Relaxed crystal structures

ScHfN2 (P4/mmm), relaxed in PBEsol:
{"group": "P4/mmm", "cell": {"a": 3.168, "c": 4.467}, "sites": [["Hf", "1a", 0, 0, 0], ["Sc", "1d", 0.5, 0.5, 0.5], ["N", "1c", 0.5, 0.5, 0], ["N", "1b", 0, 0, 0.5]]}

Ca3Hf5O3N5 (P4/mmm), relaxed in r2SCAN:
{"group": "P4/mmm", "cell": {"a": 3.242, "c": 18.65}, "sites": [["Hf", "1a", 0, 0, 0], ["N", "1c", 0.5, 0.5, 0], ["Hf", "2h", 0.5, 0.5, 0.1215], ["N", "2g", 0, 0, 0.12], ["Hf", "2g", 0, 0, 0.239], ["N", "2h", 0.5, 0.5, 0.2427], ["Ca", "2h", 0.5, 0.5, 0.3686], ["O", "2g", 0, 0, 0.3655], ["Ca", "1b", 0, 0, 0.5], ["O", "1d", 0.5, 0.5, 0.5]]}

Ca3Hf5C5O3 (P4/mmm), relaxed in r2SCAN:
{"group": "P4/mmm", "cell": {"a": 3.3, "c": 19.02}, "sites": [["Hf", "1a", 0, 0, 0], ["C", "1c", 0.5, 0.5, 0], ["Hf", "2h", 0.5, 0.5, 0.1214], ["C", "2g", 0, 0, 0.1225], ["Hf", "2g", 0, 0, 0.2429], ["C", "2h", 0.5, 0.5, 0.2429], ["Ca", "2h", 0.5, 0.5, 0.3724], ["O", "2g", 0, 0, 0.3691], ["Ca", "1b", 0, 0, 0.5], ["O", "1d", 0.5, 0.5, 0.5]]}

Ba6Hf4O13 (P4/mmm), relaxed in r2SCAN:
{"group": "P4/mmm", "cell": {"a": 4.172, "c": 21.807}, "sites": [["O", "1a", 0, 0, 0], ["Ba", "1c", 0.5, 0.5, 0], ["Hf", "2g", 0, 0, 0.0968], ["O", "4i", 0, 0.5, 0.0959], ["O", "2g", 0, 0, 0.1923], ["Ba", "2h", 0.5, 0.5, 0.1859], ["Ba", "2g", 0, 0, 0.3143], ["O", "2h", 0.5, 0.5, 0.308], ["Hf", "2h", 0.5, 0.5, 0.4028], ["O", "4i", 0, 0.5, 0.4043], ["Ba", "1b", 0, 0, 0.5]]}

Ca3Hf7C5O3N2 (P4/mmm), relaxed in r2SCAN:
{"group": "P4/mmm", "cell": {"a": 3.28, "c": 23.496}, "sites": [["Hf", "1a", 0, 0, 0], ["C", "1c", 0.5, 0.5, 0], ["Hf", "2h", 0.5, 0.5, 0.0972], ["C", "2g", 0, 0, 0.0991], ["Hf", "2g", 0, 0, 0.1949], ["N", "2h", 0.5, 0.5, 0.1971], ["Hf", "2h", 0.5, 0.5, 0.2925], ["C", "2g", 0, 0, 0.2918], ["Ca", "2g", 0, 0, 0.3964], ["O", "2h", 0.5, 0.5, 0.3935], ["Ca", "1d", 0.5, 0.5, 0.5], ["O", "1b", 0, 0, 0.5]]}

YHfN2 (P4/mmm), relaxed in r2SCAN:
{"group": "P4/mmm", "cell": {"a": 3.322, "c": 4.682}, "sites": [["Hf", "1a", 0, 0, 0], ["Y", "1d", 0.5, 0.5, 0.5], ["N", "1c", 0.5, 0.5, 0], ["N", "1b", 0, 0, 0.5]]}

YHfN2 (P4/mmm), relaxed in r2SCAN:
{"group": "P4/mmm", "cell": {"a": 9.946, "c": 4.703}, "sites": [["Hf", "1a", 0, 0, 0], ["Hf", "4l", 0.3338, 0, 0], ["Y", "4j", 0.3322, 0.3322, 0], ["N", "1c", 0.5, 0.5, 0], ["N", "4j", 0.1596, 0.1596, 0], ["N", "4n", 0.1543, 0.5, 0], ["Y", "1d", 0.5, 0.5, 0.5], ["Y", "4k", 0.1665, 0.1665, 0.5], ["Hf", "4o", 0.165, 0.5, 0.5], ["N", "1b", 0, 0, 0.5], ["N", "4k", 0.3323, 0.3323, 0.5], ["N", "4m", 0.3452, 0, 0.5]]}

Y5Hf3N8 (P4/mmm), relaxed in r2SCAN:
{"group": "P4/mmm", "cell": {"a": 9.476, "c": 4.744}, "sites": [["Y", "1a", 0, 0, 0], ["Y", "1c", 0.5, 0.5, 0], ["Hf", "2f", 0, 0.5, 0], ["Y", "4j", 0.2484, 0.2484, 0], ["N", "4l", 0.2579, 0, 0], ["N", "4n", 0.2371, 0.5, 0], ["Hf", "4m", 0.2484, 0, 0.5], ["Y", "4o", 0.2473, 0.5, 0.5], ["N", "1b", 0, 0, 0.5], ["N", "1d", 0.5, 0.5, 0.5], ["N", "2e", 0, 0.5, 0.5], ["N", "4k", 0.2374, 0.2374, 0.5]]}

Y5Hf3N8 (P4/mmm), relaxed in r2SCAN:
{"group": "P4/mmm", "cell": {"a": 6.709, "c": 4.73}, "sites": [["Y", "1a", 0, 0, 0], ["Hf", "1c", 0.5, 0.5, 0], ["Hf", "2f", 0, 0.5, 0], ["N", "4j", 0.2611, 0.2611, 0], ["Y", "4k", 0.2501, 0.2501, 0.5], ["N", "1b", 0, 0, 0.5], ["N", "1d", 0.5, 0.5, 0.5], ["N", "2e", 0, 0.5, 0.5]]}

Mg3Sc2Hf3O3N5 (P4/mmm), relaxed in r2SCAN:
{"group": "P4/mmm", "cell": {"a": 3.146, "c": 17.547}, "sites": [["Hf", "1a", 0, 0, 0], ["N", "1c", 0.5, 0.5, 0], ["Sc", "2h", 0.5, 0.5, 0.1284], ["N", "2g", 0, 0, 0.1285], ["Hf", "2g", 0, 0, 0.2527], ["N", "2h", 0.5, 0.5, 0.2614], ["Mg", "2h", 0.5, 0.5, 0.3835], ["O", "2g", 0, 0, 0.384], ["Mg", "1b", 0, 0, 0.5], ["O", "1d", 0.5, 0.5, 0.5]]}

Ba9Hf7O21 (P4/mmm), relaxed in r2SCAN:
{"group": "P4/mmm", "cell": {"a": 4.175, "c": 34.082}, "sites": [["Hf", "1a", 0, 0, 0], ["O", "2f", 0, 0.5, 0], ["Ba", "2h", 0.5, 0.5, 0.0587], ["Hf", "2g", 0, 0, 0.1194], ["O", "4i", 0, 0.5, 0.1188], ["Ba", "2h", 0.5, 0.5, 0.1795], ["O", "2g", 0, 0, 0.1799], ["Hf", "2g", 0, 0, 0.2423], ["O", "4i", 0, 0.5, 0.2413], ["O", "2g", 0, 0, 0.303], ["Ba", "2h", 0.5, 0.5, 0.2992], ["Ba", "2g", 0, 0, 0.3811], ["O", "2h", 0.5, 0.5, 0.377], ["Hf", "2h", 0.5, 0.5, 0.4381], ["O", "4i", 0, 0.5, 0.4387], ["Ba", "1b", 0, 0, 0.5], ["O", "1d", 0.5, 0.5, 0.5]]}

Ca3Hf7C7O3 (P4/mmm), relaxed in r2SCAN:
{"group": "P4/mmm", "cell": {"a": 3.296, "c": 23.66}, "sites": [["Hf", "1a", 0, 0, 0], ["C", "1c", 0.5, 0.5, 0], ["Hf", "2h", 0.5, 0.5, 0.0979], ["C", "2g", 0, 0, 0.0981], ["Hf", "2g", 0, 0, 0.1955], ["C", "2h", 0.5, 0.5, 0.1965], ["Hf", "2h", 0.5, 0.5, 0.2932], ["C", "2g", 0, 0, 0.2932], ["Ca", "2g", 0, 0, 0.3974], ["O", "2h", 0.5, 0.5, 0.3948], ["Ca", "1d", 0.5, 0.5, 0.5], ["O", "1b", 0, 0, 0.5]]}

Ca3Hf5C5O3 (P4/mmm), relaxed in PBEsol:
{"group": "P4/mmm", "cell": {"a": 3.277, "c": 18.881}, "sites": [["Hf", "1a", 0, 0, 0], ["C", "1c", 0.5, 0.5, 0], ["Hf", "2h", 0.5, 0.5, 0.1214], ["C", "2g", 0, 0, 0.1224], ["Hf", "2g", 0, 0, 0.2431], ["C", "2h", 0.5, 0.5, 0.2432], ["Ca", "2h", 0.5, 0.5, 0.372], ["O", "2g", 0, 0, 0.3687], ["Ca", "1b", 0, 0, 0.5], ["O", "1d", 0.5, 0.5, 0.5]]}

Ca3Hf5C5O3 (P4/nmm), relaxed in r2SCAN:
{"group": "P4/nmm", "origin": 2, "cell": {"a": 3.305, "c": 37.853}, "sites": [["Hf", "2c", 0.25, 0.25, 0.0305], ["C", "2c", 0.25, 0.25, 0.9694], ["Hf", "2c", 0.25, 0.25, 0.9084], ["C", "2c", 0.25, 0.25, 0.0917], ["Hf", "2c", 0.25, 0.25, 0.1527], ["C", "2c", 0.25, 0.25, 0.8471], ["Hf", "2c", 0.25, 0.25, 0.7863], ["C", "2c", 0.25, 0.25, 0.2143], ["Hf", "2c", 0.25, 0.25, 0.2747], ["C", "2c", 0.25, 0.25, 0.7253], ["Ca", "2c", 0.25, 0.25, 0.6603], ["O", "2c", 0.25, 0.25, 0.338], ["Ca", "2c", 0.25, 0.25, 0.4036], ["O", "2c", 0.25, 0.25, 0.596], ["Ca", "2c", 0.25, 0.25, 0.5321], ["O", "2c", 0.25, 0.25, 0.4678]]}

Ca3Hf5C5O3 (R3m), relaxed in r2SCAN:
{"group": "R3m", "cell": {"a": 3.313, "c": 65.918}, "sites": [["O", "3a", 0, 0, 0], ["Hf", "3a", 0, 0, 0.6875], ["C", "3a", 0, 0, 0.3716], ["Hf", "3a", 0, 0, 0.0602], ["C", "3a", 0, 0, 0.7462], ["Hf", "3a", 0, 0, 0.4335], ["C", "3a", 0, 0, 0.1201], ["Hf", "3a", 0, 0, 0.8073], ["C", "3a", 0, 0, 0.4936], ["Hf", "3a", 0, 0, 0.1818], ["C", "3a", 0, 0, 0.8665], ["Ca", "3a", 0, 0, 0.5582], ["O", "3a", 0, 0, 0.2483], ["Ca", "3a", 0, 0, 0.9341], ["O", "3a", 0, 0, 0.6243], ["Ca", "3a", 0, 0, 0.3101]]}

Ca3Hf5C5O3 (P4/mmm), relaxed in r2SCAN:
{"group": "P4/mmm", "cell": {"a": 3.3, "c": 38.031}, "sites": [["Ca", "1a", 0, 0, 0], ["O", "1c", 0.5, 0.5, 0], ["Hf", "2h", 0.5, 0.5, 0.0648], ["C", "2g", 0, 0, 0.0649], ["Hf", "2g", 0, 0, 0.1254], ["C", "2h", 0.5, 0.5, 0.1248], ["Hf", "2h", 0.5, 0.5, 0.1861], ["C", "2g", 0, 0, 0.1861], ["Hf", "2g", 0, 0, 0.2468], ["C", "2h", 0.5, 0.5, 0.2473], ["Hf", "2h", 0.5, 0.5, 0.3075], ["C", "2g", 0, 0, 0.3075], ["Ca", "2g", 0, 0, 0.3722], ["O", "2h", 0.5, 0.5, 0.3706], ["Ca", "2h", 0.5, 0.5, 0.436], ["O", "2g", 0, 0, 0.4364], ["Ca", "1b", 0, 0, 0.5], ["O", "1d", 0.5, 0.5, 0.5]]}
